Relaxed structures from a DFT study of interstitial H at the single Shockley stacking fault (3,1) on (0001) in SiC (P63mc); 4H polytype

They can include metastable forms, forms that only their symmetry keeps from distorting, and reference structures, such as a clean host or a free molecule. Many lattices were held, and may come from another functional. Learned potentials proposed many of the starting structures, and made any amorphous part.

A periodic cell with the fault and a point defect at one site (144 C, 1 H and 144 Si atoms, charge +1), relaxed in r2SCAN:
289
Lattice="9.2277 -5.3276 0 0 10.6552 0 -1.538 -0.8879 30.2142" pbc="T T T"
H 0.081 1.139 1.739
C -0.015 0.037 1.846
C 4.618 -2.666 1.89
C 7.688 -2.677 1.896
C 3.108 -0.014 1.886
C 6.166 0.005 1.889
C 1.545 2.65 1.898
C 4.616 2.661 1.891
C 7.702 2.687 1.889
C 0.003 5.326 1.89
C 3.067 5.331 1.889
C 6.122 5.316 1.885
C 1.536 8.01 1.888
Si 3.089 -1.785 2.523
Si 6.151 -1.769 2.52
Si 4.64 0.891 2.521
Si 7.7 0.893 2.519
Si 6.146 3.547 2.522
Si 0.001 3.558 2.529
Si 3.085 3.56 2.522
Si 1.534 6.218 2.519
Si 4.595 6.218 2.521
Si 0.009 8.863 2.54
Si 7.578 -4.434 2.557
Si 1.675 0.9 2.576
C 7.685 -4.442 4.412
C 3.081 -1.776 4.405
C 6.155 -1.773 4.404
C 1.547 0.885 4.419
C 4.619 0.889 4.405
C 7.694 0.893 4.402
C 0.003 3.553 4.406
C 3.079 3.554 4.405
C 6.153 3.552 4.404
C 1.539 6.22 4.402
C 4.613 6.217 4.404
C 0.004 8.895 4.403
Si 6.143 -3.545 5.05
Si 4.618 -0.886 5.044
Si 7.691 -0.884 5.043
Si 0 1.782 5.042
Si 6.156 1.777 5.044
Si 1.541 4.443 5.043
Si 4.616 4.442 5.044
Si 7.685 4.437 5.05
Si 0.003 7.103 5.041
Si 3.077 7.103 5.044
Si 1.549 -0.894 5.053
Si 3.092 1.784 5.054
C 6.153 -3.55 6.932
C 1.541 -0.888 6.933
C 4.616 -0.887 6.93
C 7.692 -0.887 6.929
C 0.002 1.775 6.926
C 3.079 1.777 6.934
C 6.154 1.777 6.93
C 1.54 4.441 6.929
C 4.616 4.44 6.93
C 7.691 4.44 6.931
C 0.002 7.107 6.927
C 3.078 7.104 6.93
Si 7.691 -4.439 7.561
Si 3.08 -1.777 7.562
Si 6.154 -1.774 7.561
Si 1.54 0.888 7.561
Si 4.617 0.888 7.562
Si 7.692 0.889 7.559
Si 0.002 3.553 7.559
Si 3.078 3.554 7.562
Si 6.152 3.551 7.562
Si 1.54 6.217 7.559
Si 4.615 6.216 7.562
Si 0.002 8.88 7.563
C 7.691 -4.44 9.44
C 3.078 -1.776 9.441
C 6.154 -1.776 9.441
C 1.539 0.888 9.44
C 4.616 0.888 9.441
C 7.692 0.888 9.44
C 0.002 3.551 9.439
C 3.077 3.552 9.441
C 6.153 3.552 9.441
C 1.539 6.216 9.44
C 4.615 6.216 9.441
C 0.002 8.879 9.441
Si 4.616 -2.664 10.077
Si 7.692 -2.664 10.076
Si 0.002 0 10.077
Si 3.078 0 10.077
Si 6.154 0 10.077
Si 1.54 2.664 10.076
Si 4.616 2.664 10.077
Si 7.691 2.663 10.077
Si 0.002 5.327 10.075
Si 3.077 5.328 10.076
Si 6.153 5.327 10.076
Si 1.54 7.991 10.077
C 4.615 -2.664 11.965
C 7.691 -2.665 11.964
C 0.001 -0.001 11.965
C 3.077 -0.001 11.965
C 6.153 -0.001 11.965
C 1.539 2.663 11.964
C 4.615 2.663 11.965
C 7.691 2.663 11.965
C 0.001 5.327 11.964
C 3.077 5.327 11.965
C 6.153 5.327 11.965
C 1.539 7.991 11.965
Si 7.691 -4.44 12.592
Si 3.077 -1.777 12.592
Si 6.153 -1.777 12.592
Si 1.539 0.887 12.592
Si 4.615 0.887 12.592
Si 7.691 0.887 12.592
Si 0.001 3.551 12.592
Si 3.077 3.551 12.592
Si 6.153 3.551 12.592
Si 1.539 6.215 12.592
Si 4.615 6.215 12.592
Si 0.001 8.879 12.592
C 7.691 -4.441 14.476
C 3.077 -1.777 14.476
C 6.153 -1.777 14.476
C 1.539 0.887 14.476
C 4.615 0.887 14.476
C 7.691 0.887 14.476
C 0.001 3.551 14.476
C 3.077 3.551 14.476
C 6.153 3.551 14.476
C 1.539 6.214 14.476
C 4.615 6.214 14.476
C 0.001 8.878 14.476
Si 6.153 -3.553 15.103
Si 1.539 -0.889 15.103
Si 4.615 -0.889 15.103
Si 7.691 -0.889 15.102
Si 0.001 1.775 15.103
Si 3.077 1.775 15.103
Si 6.153 1.775 15.102
Si 1.539 4.438 15.103
Si 4.615 4.438 15.103
Si 7.691 4.438 15.103
Si 0.001 7.102 15.103
Si 3.077 7.102 15.102
C 6.153 -3.554 16.989
C 1.539 -0.89 16.989
C 4.615 -0.89 16.989
C 7.691 -0.89 16.989
C 0.001 1.774 16.989
C 3.077 1.774 16.989
C 6.153 1.774 16.989
C 1.539 4.438 16.989
C 4.615 4.438 16.989
C 7.691 4.438 16.989
C 0.001 7.101 16.989
C 3.077 7.101 16.989
Si 4.615 -2.666 17.618
Si 7.69 -2.666 17.618
Si 0.001 -0.002 17.618
Si 3.077 -0.002 17.618
Si 6.153 -0.002 17.618
Si 1.539 2.661 17.618
Si 4.615 2.662 17.618
Si 7.69 2.661 17.618
Si 0.001 5.325 17.618
Si 3.077 5.325 17.618
Si 6.153 5.325 17.618
Si 1.539 7.989 17.618
C 4.614 -2.668 19.511
C 7.69 -2.668 19.511
C 0 -0.004 19.511
C 3.076 -0.004 19.511
C 6.152 -0.004 19.511
C 1.538 2.66 19.511
C 4.614 2.66 19.511
C 7.69 2.66 19.511
C 0 5.324 19.511
C 3.076 5.324 19.511
C 6.152 5.324 19.511
C 1.538 7.988 19.511
Si 6.151 -3.556 20.137
Si 1.538 -0.892 20.137
Si 4.613 -0.892 20.137
Si 7.689 -0.892 20.137
Si 0 1.772 20.137
Si 3.075 1.772 20.137
Si 6.151 1.772 20.137
Si 1.538 4.436 20.137
Si 4.613 4.436 20.137
Si 7.689 4.436 20.137
Si 0 7.099 20.137
Si 3.076 7.099 20.137
C 6.151 -3.557 22.033
C 1.537 -0.893 22.032
C 4.613 -0.893 22.032
C 7.689 -0.893 22.032
C -0.001 1.771 22.033
C 3.075 1.771 22.032
C 6.151 1.771 22.032
C 1.537 4.435 22.032
C 4.613 4.435 22.032
C 7.689 4.435 22.032
C -0.001 7.098 22.032
C 3.075 7.098 22.032
Si 4.613 -2.669 22.651
Si 7.689 -2.669 22.651
Si -0.001 -0.005 22.651
Si 3.075 -0.005 22.651
Si 6.151 -0.005 22.651
Si 1.537 2.659 22.651
Si 4.613 2.659 22.651
Si 7.689 2.658 22.651
Si -0.001 5.322 22.651
Si 3.075 5.322 22.651
Si 6.151 5.323 22.651
Si 1.537 7.986 22.651
C 4.613 -2.669 24.544
C 7.689 -2.669 24.544
C -0.001 -0.005 24.544
C 3.075 -0.005 24.544
C 6.15 -0.006 24.543
C 1.537 2.659 24.544
C 4.612 2.658 24.543
C 7.689 2.658 24.543
C -0.001 5.321 24.543
C 3.074 5.322 24.543
C 6.15 5.323 24.543
C 1.537 7.986 24.543
Si 7.689 -4.444 25.166
Si 3.075 -1.781 25.168
Si 6.151 -1.782 25.168
Si 1.538 0.883 25.167
Si 4.613 0.882 25.167
Si 7.689 0.88 25.164
Si -0.001 3.546 25.168
Si 3.075 3.546 25.168
Si 6.15 3.546 25.164
Si 1.537 6.21 25.167
Si 4.612 6.211 25.166
Si 0 8.874 25.165
C 7.689 -4.445 27.068
C 3.075 -1.781 27.068
C 6.152 -1.782 27.07
C 1.539 0.883 27.067
C 4.614 0.882 27.068
C 7.689 0.879 27.063
C -0.001 3.546 27.07
C 3.075 3.547 27.068
C 6.15 3.546 27.064
C 1.537 6.21 27.067
C 4.611 6.212 27.066
C 0 8.873 27.065
Si 4.613 -2.668 27.684
Si 7.69 -2.669 27.686
Si 0.003 -0.005 27.675
Si 3.077 -0.005 27.683
Si 6.151 -0.006 27.684
Si 1.538 2.659 27.684
Si 4.613 2.658 27.682
Si 7.689 2.652 27.667
Si 0 5.322 27.684
Si 3.074 5.323 27.683
Si 6.147 5.323 27.673
Si 1.539 7.986 27.682
C 4.614 -2.669 29.581
C 7.691 -2.671 29.586
C 0.001 -0.01 29.577
C 3.078 -0.004 29.579
C 6.153 -0.004 29.58
C 7.69 2.644 29.564
C 1.54 2.659 29.581
C 4.614 2.658 29.579
C 0 5.323 29.58
C 3.074 5.324 29.578
C 6.147 5.32 29.572
C 1.54 7.986 29.579
Si 7.684 4.411 30.123
Si 6.148 -3.556 30.201
Si 1.545 -0.895 30.197
Si 4.617 -0.891 30.205
Si 0.006 1.771 30.2
Si 3.078 1.771 30.206
Si 6.15 1.77 30.2
Si -1.537 4.436 30.207
Si 1.537 4.437 30.205
Si 4.606 4.433 30.198
Si 0.004 7.098 30.2
Si 3.077 7.098 30.206

A periodic cell with the fault and a point defect at one site (144 C, 1 H and 144 Si atoms, charge +1), relaxed in r2SCAN:
289
Lattice="9.2277 -5.3276 0 0 10.6552 0 -1.538 -0.8879 30.2142" pbc="T T T"
C 4.618 -2.675 1.889
C 7.689 -2.671 1.89
C -0.02 -0.024 1.875
C 3.099 -0.024 1.876
C 6.152 -0.007 1.893
C 1.54 2.647 1.883
C 4.619 2.657 1.89
C 7.69 2.652 1.889
C 0.004 5.316 1.893
C 3.077 5.316 1.892
C 6.156 5.32 1.893
C 1.54 7.981 1.888
Si 1.539 0.823 2.307
Si 7.682 -4.439 2.517
Si 3.083 -1.8 2.507
Si 6.151 -1.782 2.516
Si 4.625 0.889 2.517
Si 7.692 0.879 2.515
Si -0.011 3.546 2.513
Si 3.092 3.547 2.513
Si 6.157 3.546 2.516
Si 1.54 6.205 2.515
Si 4.617 6.207 2.514
Si -0.003 8.855 2.507
H 1.56 1.795 3.739
C 7.686 -4.44 4.408
C 3.079 -1.766 4.393
C 6.154 -1.775 4.404
C 4.621 0.888 4.408
C 7.696 0.892 4.402
C 0.001 3.547 4.409
C 3.08 3.546 4.41
C 6.154 3.553 4.404
C 1.54 6.214 4.403
C 4.612 6.22 4.402
C 0.002 8.89 4.394
C 1.539 0.944 4.458
Si 6.144 -3.548 5.043
Si 1.542 -0.909 5.018
Si 4.623 -0.887 5.043
Si 7.689 -0.88 5.042
Si 6.164 1.78 5.043
Si 1.54 4.443 5.049
Si 4.619 4.448 5.042
Si 7.686 4.441 5.043
Si 0.005 7.104 5.039
Si 3.075 7.104 5.039
Si -0.064 1.799 5.102
Si 3.146 1.799 5.106
C 6.152 -3.546 6.932
C 1.54 -0.865 6.903
C 4.618 -0.882 6.931
C 7.692 -0.881 6.932
C 6.155 1.781 6.932
C 1.54 4.444 6.936
C 4.615 4.447 6.932
C 7.69 4.446 6.93
C 0.004 7.112 6.927
C 3.076 7.112 6.927
C -0.009 1.785 6.96
C 3.089 1.785 6.962
Si 7.68 -4.438 7.576
Si 3.079 -1.766 7.554
Si 6.155 -1.771 7.563
Si 1.54 0.898 7.57
Si 4.628 0.889 7.576
Si 7.694 0.896 7.562
Si -0.001 3.567 7.575
Si 3.081 3.567 7.575
Si 6.153 3.557 7.563
Si 1.54 6.223 7.562
Si 4.613 6.223 7.562
Si 0 8.889 7.554
C 3.075 -1.768 9.436
C 6.154 -1.77 9.443
C 1.54 0.893 9.445
C 7.693 0.894 9.443
C 6.153 3.557 9.443
C 1.54 6.222 9.443
C 4.614 6.222 9.443
C 0.005 8.888 9.436
C 7.688 -4.436 9.45
C 4.619 0.892 9.451
C 0.001 3.559 9.45
C 3.078 3.559 9.45
Si 4.614 -2.657 10.077
Si 7.69 -2.658 10.083
Si 0.001 0.005 10.081
Si 3.079 0.005 10.081
Si 6.157 0.004 10.083
Si 1.54 2.671 10.083
Si 4.617 2.669 10.083
Si 7.693 2.67 10.077
Si 0.002 5.335 10.082
Si 3.077 5.335 10.083
Si 6.15 5.332 10.083
Si 1.54 7.998 10.077
C 4.614 -2.659 11.966
C 7.69 -2.66 11.969
C 0.001 0.003 11.968
C 3.077 0.003 11.968
C 6.154 0.003 11.969
C 1.539 2.667 11.969
C 4.615 2.667 11.969
C 7.692 2.668 11.966
C 0.001 5.332 11.969
C 3.076 5.332 11.969
C 6.151 5.331 11.969
C 1.539 7.996 11.965
Si 7.69 -4.437 12.596
Si 3.076 -1.773 12.596
Si 6.152 -1.773 12.596
Si 1.539 0.891 12.597
Si 4.615 0.891 12.596
Si 7.691 0.892 12.596
Si 0.001 3.555 12.597
Si 3.077 3.555 12.597
Si 6.153 3.555 12.596
Si 1.539 6.22 12.596
Si 4.614 6.22 12.596
Si 0.001 8.883 12.596
C 7.69 -4.439 14.48
C 3.076 -1.775 14.479
C 6.152 -1.775 14.48
C 1.538 0.889 14.48
C 4.614 0.889 14.48
C 7.69 0.89 14.48
C 0 3.553 14.48
C 3.076 3.553 14.48
C 6.153 3.553 14.48
C 1.538 6.218 14.48
C 4.614 6.218 14.48
C 0.001 8.881 14.479
Si 6.152 -3.551 15.107
Si 1.538 -0.887 15.107
Si 4.614 -0.887 15.107
Si 7.69 -0.886 15.107
Si 0 1.777 15.107
Si 3.076 1.777 15.107
Si 6.152 1.777 15.107
Si 1.538 4.441 15.107
Si 4.614 4.441 15.107
Si 7.69 4.441 15.107
Si 0 7.105 15.107
Si 3.076 7.105 15.107
C 6.152 -3.552 16.992
C 1.538 -0.889 16.992
C 4.614 -0.889 16.992
C 7.69 -0.888 16.992
C 0 1.775 16.992
C 3.076 1.775 16.992
C 6.152 1.775 16.992
C 1.538 4.439 16.992
C 4.614 4.439 16.992
C 7.69 4.439 16.992
C 0 7.103 16.992
C 3.076 7.103 16.992
Si 4.614 -2.665 17.622
Si 7.69 -2.665 17.622
Si 0 -0.001 17.622
Si 3.076 -0.001 17.622
Si 6.152 -0.001 17.622
Si 1.538 2.663 17.622
Si 4.614 2.663 17.622
Si 7.69 2.663 17.622
Si 0 5.327 17.622
Si 3.076 5.327 17.622
Si 6.152 5.327 17.622
Si 1.538 7.99 17.622
C 4.613 -2.667 19.514
C 7.689 -2.667 19.514
C -0.001 -0.003 19.514
C 3.075 -0.003 19.514
C 6.151 -0.003 19.514
C 1.537 2.661 19.514
C 4.613 2.661 19.514
C 7.689 2.66 19.514
C -0.001 5.324 19.514
C 3.075 5.324 19.514
C 6.151 5.324 19.514
C 1.537 7.988 19.514
Si 6.151 -3.555 20.141
Si 1.537 -0.892 20.141
Si 4.613 -0.892 20.141
Si 7.689 -0.892 20.14
Si -0.001 1.772 20.14
Si 3.075 1.772 20.141
Si 6.151 1.772 20.141
Si 1.537 4.436 20.141
Si 4.613 4.436 20.141
Si 7.689 4.436 20.141
Si -0.001 7.1 20.141
Si 3.075 7.1 20.141
C 6.151 -3.557 22.035
C 1.537 -0.894 22.035
C 4.612 -0.894 22.035
C 7.688 -0.894 22.035
C -0.001 1.77 22.035
C 3.075 1.77 22.035
C 6.151 1.77 22.035
C 1.537 4.434 22.035
C 4.613 4.434 22.035
C 7.689 4.434 22.035
C -0.001 7.098 22.035
C 3.075 7.098 22.035
Si 4.613 -2.67 22.654
Si 7.689 -2.67 22.654
Si -0.001 -0.006 22.655
Si 3.075 -0.006 22.655
Si 6.151 -0.006 22.654
Si 1.537 2.658 22.654
Si 4.613 2.658 22.654
Si 7.689 2.658 22.654
Si -0.001 5.322 22.654
Si 3.075 5.322 22.654
Si 6.151 5.322 22.654
Si 1.537 7.985 22.654
C 4.613 -2.671 24.545
C 7.689 -2.671 24.546
C -0.001 -0.007 24.546
C 3.075 -0.007 24.546
C 6.151 -0.007 24.545
C 1.537 2.657 24.546
C 4.613 2.657 24.545
C 7.689 2.657 24.546
C -0.001 5.32 24.545
C 3.075 5.321 24.545
C 6.151 5.321 24.545
C 1.537 7.984 24.546
Si 7.689 -4.447 25.169
Si 3.076 -1.783 25.169
Si 6.151 -1.783 25.17
Si 1.538 0.881 25.169
Si 4.614 0.881 25.17
Si 7.689 0.88 25.169
Si -0.001 3.545 25.17
Si 3.076 3.545 25.17
Si 6.151 3.545 25.169
Si 1.537 6.208 25.169
Si 4.613 6.209 25.169
Si 0 8.872 25.169
C 7.69 -4.448 27.069
C 3.077 -1.784 27.068
C 6.152 -1.784 27.069
C 1.539 0.88 27.07
C 4.616 0.88 27.068
C 7.691 0.878 27.068
C 0.001 3.543 27.069
C 3.077 3.544 27.069
C 6.152 3.544 27.068
C 1.539 6.206 27.068
C 4.613 6.208 27.068
C 0.001 8.87 27.069
Si 4.615 -2.672 27.685
Si 7.69 -2.671 27.683
Si 0.001 -0.009 27.679
Si 3.079 -0.008 27.681
Si 6.153 -0.009 27.686
Si 1.54 2.656 27.683
Si 4.615 2.656 27.685
Si 7.69 2.653 27.68
Si 0.001 5.318 27.685
Si 3.076 5.319 27.686
Si 6.15 5.32 27.681
Si 1.54 7.98 27.68
C 4.616 -2.672 29.58
C 7.69 -2.671 29.579
C 0.002 -0.011 29.583
C 3.083 -0.007 29.576
C 6.154 -0.01 29.581
C 1.542 2.656 29.579
C 4.616 2.656 29.58
C 7.69 2.65 29.575
C 0.002 5.318 29.58
C 3.077 5.318 29.581
C 6.149 5.321 29.576
C 1.541 7.978 29.575
Si 6.152 -3.559 30.204
Si 1.554 -0.905 30.178
Si 4.618 -0.897 30.207
Si 0.002 1.777 30.184
Si 3.08 1.768 30.204
Si 6.151 1.765 30.204
Si -1.536 4.432 30.206
Si 1.54 4.432 30.206
Si 4.613 4.43 30.207
Si 7.677 4.422 30.178
Si 0.002 7.092 30.202
Si 3.08 7.092 30.204

A periodic cell with the fault and a point defect at one site (144 C, 1 H and 144 Si atoms, charge +1), relaxed in r2SCAN:
289
Lattice="9.2277 -5.3276 0 0 10.6552 0 -1.538 -0.8879 30.2142" pbc="T T T"
C 4.613 -2.668 1.891
C 7.689 -2.668 1.891
C -0.001 -0.004 1.891
C 3.075 -0.004 1.891
C 6.151 -0.004 1.891
C 1.537 2.66 1.891
C 4.613 2.66 1.891
C 7.689 2.659 1.891
C -0.001 5.323 1.891
C 3.075 5.323 1.891
C 6.151 5.323 1.891
C 1.537 7.987 1.891
Si 7.689 -4.444 2.509
Si 3.075 -1.78 2.509
Si 6.151 -1.78 2.509
Si 1.537 0.884 2.509
Si 4.613 0.883 2.509
Si 7.689 0.883 2.509
Si -0.001 3.547 2.509
Si 3.075 3.547 2.509
Si 6.151 3.547 2.509
Si 1.537 6.211 2.509
Si 4.613 6.211 2.509
Si -0.001 8.875 2.508
C 7.687 -4.445 4.401
C 3.075 -1.782 4.4
C 6.15 -1.781 4.401
C 1.536 0.882 4.401
C 4.612 0.882 4.401
C 7.687 0.881 4.401
C -0.002 3.546 4.402
C 3.074 3.546 4.401
C 6.149 3.546 4.4
C 1.536 6.209 4.4
C 4.611 6.21 4.401
C -0.002 8.873 4.4
Si 6.148 -3.557 5.023
Si 1.537 -0.894 5.022
Si 4.612 -0.894 5.025
Si 7.688 -0.894 5.026
Si -0.002 1.77 5.024
Si 3.074 1.77 5.024
Si 6.15 1.769 5.025
Si 1.536 4.433 5.026
Si 4.611 4.434 5.025
Si 7.687 4.433 5.022
Si -0.002 7.095 5.022
Si 3.073 7.097 5.024
C 6.146 -3.558 6.922
C 1.536 -0.896 6.922
C 4.611 -0.895 6.925
C 7.688 -0.896 6.927
C -0.003 1.768 6.925
C 3.075 1.769 6.924
C 6.15 1.768 6.924
C 1.535 4.432 6.927
C 4.611 4.433 6.925
C 7.686 4.431 6.921
C -0.003 7.092 6.92
C 3.072 7.096 6.924
Si 7.682 -4.446 7.529
Si 3.075 -1.784 7.539
Si 6.149 -1.783 7.541
Si 1.538 0.881 7.532
Si 4.613 0.881 7.54
Si 7.687 0.88 7.541
Si -0.002 3.544 7.543
Si 3.074 3.545 7.541
Si 6.148 3.544 7.539
Si 1.536 6.208 7.541
Si 4.609 6.209 7.54
Si -0.003 8.865 7.524
C 7.681 -4.45 9.428
C 3.075 -1.784 9.436
C 6.149 -1.783 9.437
C 1.536 0.875 9.434
C 4.613 0.881 9.436
C 7.688 0.881 9.437
C -0.001 3.542 9.442
C 3.076 3.544 9.438
C 6.15 3.544 9.435
C 1.536 6.209 9.437
C 4.609 6.209 9.435
C -0.002 8.856 9.421
Si -0.01 -0.033 9.979
Si 4.613 -2.672 10.063
Si 7.684 -2.671 10.058
Si 3.08 -0.01 10.054
Si 6.152 -0.006 10.062
Si 1.542 2.657 10.057
Si 4.613 2.656 10.063
Si 7.686 2.655 10.057
Si -0.001 5.321 10.063
Si 3.072 5.322 10.062
Si 6.141 5.318 10.055
Si 1.54 7.983 10.057
H 0.102 1.133 11.797
C -0.021 0.035 11.918
C 4.617 -2.669 11.961
C 7.687 -2.679 11.967
C 3.106 -0.017 11.958
C 6.164 0.002 11.96
C 1.544 2.647 11.97
C 4.615 2.659 11.962
C 7.702 2.685 11.959
C 0.001 5.323 11.961
C 3.066 5.329 11.96
C 6.121 5.314 11.957
C 1.535 8.006 11.959
Si 7.58 -4.436 12.628
Si 3.088 -1.789 12.595
Si 6.15 -1.772 12.592
Si 4.639 0.889 12.593
Si 7.699 0.891 12.591
Si 6.145 3.545 12.594
Si -0.001 3.555 12.601
Si 3.085 3.558 12.594
Si 1.533 6.215 12.591
Si 4.594 6.215 12.593
Si 0.01 8.861 12.611
Si 1.676 0.899 12.652
C 7.685 -4.443 14.484
C 3.08 -1.778 14.478
C 6.154 -1.775 14.476
C 1.547 0.883 14.493
C 4.619 0.888 14.477
C 7.694 0.891 14.475
C 0.002 3.551 14.479
C 3.078 3.552 14.477
C 6.153 3.551 14.477
C 1.538 6.218 14.475
C 4.613 6.215 14.477
C 0.004 8.894 14.475
Si 6.142 -3.546 15.117
Si 1.549 -0.896 15.121
Si 4.618 -0.888 15.112
Si 7.691 -0.885 15.11
Si -0.001 1.781 15.11
Si 3.093 1.783 15.122
Si 6.156 1.776 15.112
Si 1.541 4.442 15.11
Si 4.616 4.441 15.112
Si 7.684 4.436 15.117
Si 0.002 7.102 15.109
Si 3.077 7.102 15.112
C 6.153 -3.551 16.994
C 1.541 -0.889 16.995
C 4.616 -0.888 16.992
C 7.692 -0.887 16.99
C 0.002 1.774 16.987
C 3.08 1.777 16.996
C 6.154 1.776 16.992
C 1.54 4.44 16.99
C 4.616 4.44 16.992
C 7.692 4.439 16.993
C 0.002 7.107 16.988
C 3.078 7.103 16.992
Si 4.614 -2.663 17.63
Si 7.691 -2.663 17.627
Si 0.002 -0.001 17.629
Si 3.08 0 17.631
Si 6.154 0 17.629
Si 1.539 2.665 17.628
Si 4.618 2.665 17.631
Si 7.691 2.663 17.629
Si 0.002 5.329 17.626
Si 3.078 5.328 17.629
Si 6.153 5.328 17.63
Si 1.541 7.99 17.63
C 4.615 -2.664 19.515
C 7.692 -2.664 19.513
C 0.002 0 19.514
C 3.078 -0.001 19.515
C 6.153 0 19.514
C 1.539 2.663 19.513
C 4.616 2.664 19.515
C 7.692 2.663 19.514
C 0.002 5.328 19.513
C 3.078 5.327 19.514
C 6.154 5.327 19.515
C 1.54 7.991 19.515
Si 6.153 -3.552 20.149
Si 1.54 -0.889 20.149
Si 4.616 -0.889 20.15
Si 7.692 -0.888 20.148
Si 0.001 1.775 20.149
Si 3.077 1.776 20.149
Si 6.154 1.775 20.149
Si 1.539 4.439 20.148
Si 4.615 4.439 20.15
Si 7.691 4.439 20.149
Si 0.001 7.103 20.149
Si 3.077 7.103 20.149
C 6.153 -3.553 22.036
C 1.539 -0.889 22.036
C 4.615 -0.889 22.037
C 7.691 -0.889 22.036
C 0.001 1.774 22.036
C 3.077 1.775 22.036
C 6.153 1.775 22.037
C 1.539 4.438 22.036
C 4.615 4.439 22.037
C 7.691 4.438 22.036
C 0.001 7.102 22.037
C 3.077 7.102 22.037
Si 4.615 -2.665 22.664
Si 7.691 -2.665 22.664
Si 0.001 -0.001 22.664
Si 3.077 -0.001 22.664
Si 6.153 -0.001 22.664
Si 1.539 2.662 22.664
Si 4.615 2.663 22.664
Si 7.691 2.662 22.664
Si 0.001 5.326 22.664
Si 3.077 5.326 22.664
Si 6.153 5.326 22.664
Si 1.539 7.99 22.664
C 4.615 -2.666 24.548
C 7.69 -2.666 24.547
C 0.001 -0.002 24.547
C 3.077 -0.002 24.548
C 6.153 -0.002 24.548
C 1.539 2.662 24.547
C 4.614 2.662 24.548
C 7.69 2.662 24.548
C 0.001 5.326 24.547
C 3.076 5.326 24.547
C 6.152 5.326 24.547
C 1.539 7.99 24.548
Si 7.69 -4.442 25.179
Si 3.077 -1.778 25.179
Si 6.153 -1.778 25.179
Si 1.539 0.886 25.179
Si 4.615 0.886 25.179
Si 7.691 0.886 25.179
Si 0.001 3.55 25.179
Si 3.077 3.55 25.179
Si 6.153 3.55 25.179
Si 1.539 6.214 25.179
Si 4.615 6.214 25.179
Si 0.001 8.878 25.179
C 7.69 -4.442 27.071
C 3.076 -1.778 27.072
C 6.152 -1.778 27.071
C 1.538 0.885 27.071
C 4.614 0.885 27.071
C 7.69 0.885 27.072
C 0 3.549 27.071
C 3.076 3.549 27.071
C 6.152 3.549 27.072
C 1.538 6.213 27.071
C 4.614 6.213 27.072
C 0 8.877 27.071
Si 4.614 -2.666 27.694
Si 7.69 -2.666 27.694
Si 0 -0.003 27.694
Si 3.076 -0.003 27.694
Si 6.152 -0.003 27.694
Si 1.538 2.661 27.694
Si 4.614 2.661 27.694
Si 7.69 2.661 27.694
Si 0 5.325 27.694
Si 3.076 5.325 27.694
Si 6.152 5.325 27.694
Si 1.538 7.989 27.694
C 4.614 -2.667 29.582
C 7.69 -2.667 29.582
C 0.001 -0.003 29.582
C 3.076 -0.003 29.582
C 6.152 -0.003 29.582
C 1.538 2.661 29.582
C 4.614 2.661 29.582
C 7.69 2.661 29.582
C 0 5.324 29.582
C 3.076 5.325 29.582
C 6.152 5.325 29.582
C 1.538 7.988 29.582
Si 6.152 -3.555 30.209
Si 1.538 -0.891 30.209
Si 4.614 -0.891 30.209
Si 0 1.773 30.209
Si 3.076 1.773 30.209
Si 6.152 1.773 30.209
Si -1.538 4.436 30.209
Si 1.538 4.436 30.209
Si 4.614 4.436 30.209
Si 0 7.1 30.209
Si 3.076 7.1 30.209
Si -1.538 9.764 30.209
